Relaxed structures: Fm-3m Ni(100) on F-43m GaP(100)

5 cells of Ni(100) on 2 of GaP(100), with [031] along [001]; the film is strained by −0.9% and −0.9% in the plane and +1.0% along its normal. The learned potential PET-MAD placed the film on the substrate, for up to three pairs of terminations. DFT then relaxed up to 6 Å on each side of the interface, with the rest of the substrate held and the rest of the film rigid, and the same atoms of each slab alone.

The interface (Ga14Ni35P14), relaxed in r2SCAN+rVV10:
63
Lattice="3.8427 3.8427 0 -3.8427 3.8427 0 0 0 44.8" pbc="T T F"
P -1.919 3.831 7.157
Ga -3.376 3.841 8.85
Ga -0.467 3.842 8.854
P 0.002 1.92 10.132
P 0 5.765 10.132
Ga 1.923 1.947 11.512
Ga 1.922 5.737 11.51
P -1.922 3.842 12.854
P 1.921 3.842 12.881
Ga 0 0 14.22
Ga 0 3.843 14.22
P 0 1.921 15.579
P 0 5.764 15.579
Ga -1.921 1.921 16.937
Ga 1.921 1.921 16.937
P -1.921 3.843 18.296
P 1.921 3.843 18.296
Ga 0 0 19.655
Ga 0 3.843 19.655
P 0.001 1.922 20.971
P 0.001 5.763 21.043
Ga -1.861 1.927 22.374
Ga 1.864 1.914 22.376
P -1.937 3.84 23.742
P 1.922 3.845 23.738
Ga 0.006 4.285 25.105
Ga -0.033 7.232 25.139
P 0.091 1.919 26.017
Ni 0.09 5.743 27.053
Ni 1.688 2.683 27.239
Ni 2.348 4.957 27.236
Ni -0.697 3.471 27.281
Ni -2.96 4.178 27.272
Ni 0.096 1.9 29
Ni -2.227 2.658 28.98
Ni 3.171 3.42 28.981
Ni 0.861 4.226 28.979
Ni -1.43 4.984 28.986
Ni 1.627 2.676 30.723
Ni -0.679 3.437 30.723
Ni -2.974 4.206 30.724
Ni 2.405 4.969 30.721
Ni 0.094 5.743 30.72
Ni 0.095 1.901 32.47
Ni -2.211 2.669 32.47
Ni 3.169 3.438 32.47
Ni 0.863 4.206 32.47
Ni -1.442 4.975 32.47
Ni 1.632 2.669 34.222
Ni -0.674 3.438 34.222
Ni -2.98 4.206 34.222
Ni 2.4 4.975 34.222
Ni 0.095 5.743 34.222
Ni 0.095 1.901 35.975
Ni -2.211 2.669 35.975
Ni 3.169 3.438 35.975
Ni 0.863 4.206 35.975
Ni -1.442 4.975 35.975
Ni 1.632 2.669 37.727
Ni -0.674 3.438 37.727
Ni -2.98 4.206 37.727
Ni 2.4 4.975 37.727
Ni 0.095 5.743 37.727

The strained slab of Fm-3m Ni(100) alone (Ni35), relaxed in r2SCAN+rVV10:
35
Lattice="3.8427 3.8427 0 -3.8427 3.8427 0 0 0 24" pbc="T T F"
Ni 1.633 2.662 6.786
Ni -0.673 3.431 6.786
Ni -2.978 4.199 6.786
Ni 2.401 4.968 6.786
Ni 0.096 5.737 6.786
Ni 0.096 1.894 8.48
Ni -2.21 2.662 8.48
Ni 3.17 3.431 8.48
Ni 0.864 4.199 8.48
Ni -1.441 4.968 8.48
Ni 1.633 2.662 10.246
Ni -0.673 3.431 10.246
Ni -2.978 4.199 10.246
Ni 2.401 4.968 10.246
Ni 0.096 5.737 10.246
Ni 0.096 1.894 12
Ni -2.21 2.662 12
Ni 3.17 3.431 12
Ni 0.864 4.199 12
Ni -1.441 4.968 12
Ni 1.633 2.662 13.752
Ni -0.673 3.431 13.752
Ni -2.978 4.199 13.752
Ni 2.401 4.968 13.752
Ni 0.096 5.737 13.752
Ni 0.096 1.894 15.504
Ni -2.21 2.662 15.504
Ni 3.17 3.431 15.504
Ni 0.864 4.199 15.504
Ni -1.441 4.968 15.504
Ni 1.633 2.662 17.256
Ni -0.673 3.431 17.256
Ni -2.978 4.199 17.256
Ni 2.401 4.968 17.256
Ni 0.096 5.737 17.256

The interface (Ga14Ni35P14), relaxed in r2SCAN+rVV10:
63
Lattice="3.8427 3.8427 0 -3.8427 3.8427 0 0 0 43.2" pbc="T T F"
Ga 1.922 1.923 7.148
P -1.916 3.591 7.279
P 1.925 4.096 7.278
Ga -3.838 3.842 8.725
Ga 0.003 3.841 8.726
P 0.007 1.92 10.111
P -0.002 5.763 10.109
Ga -1.92 1.922 11.457
Ga -1.917 5.763 11.465
P -1.921 3.843 12.818
P 1.921 3.843 12.818
Ga 0 0 14.177
Ga 0 3.843 14.177
P 0 1.921 15.536
P 0 5.764 15.536
Ga -1.921 1.921 16.894
Ga 1.921 1.921 16.894
P -1.921 3.843 18.253
P 1.921 3.843 18.253
Ga 0.003 3.874 19.615
Ga -0.004 7.64 19.581
P 0.006 1.89 20.851
P -0.023 5.786 21.045
Ga -1.847 1.982 22.28
Ga 1.803 1.949 22.358
P 1.722 3.939 23.664
Ga -0.792 3.622 23.832
P -3.143 4.509 24.259
Ni 2.967 3.653 25.465
Ni 0.686 4.457 25.537
Ni -0.067 2.15 25.644
Ni -2.38 2.887 25.568
Ni -1.572 5.235 25.597
Ni 1.485 2.919 27.335
Ni -0.834 3.682 27.338
Ni -3.158 4.432 27.333
Ni 2.214 5.22 27.323
Ni -0.072 5.982 27.326
Ni -0.076 2.139 29.057
Ni -2.376 2.913 29.072
Ni 3.006 3.677 29.067
Ni 0.696 4.448 29.066
Ni -1.613 5.223 29.07
Ni 1.464 2.911 30.815
Ni -0.841 3.68 30.815
Ni -3.147 4.448 30.815
Ni 2.233 5.217 30.815
Ni -0.073 5.985 30.815
Ni -0.073 2.143 32.567
Ni -2.378 2.911 32.567
Ni 3.001 3.68 32.567
Ni 0.696 4.448 32.567
Ni -1.61 5.217 32.567
Ni 1.464 2.911 34.319
Ni -0.841 3.68 34.319
Ni -3.147 4.448 34.319
Ni 2.233 5.217 34.319
Ni -0.073 5.985 34.319
Ni -0.073 2.143 36.071
Ni -2.378 2.911 36.071
Ni 3.001 3.68 36.071
Ni 0.696 4.448 36.071
Ni -1.61 5.217 36.071
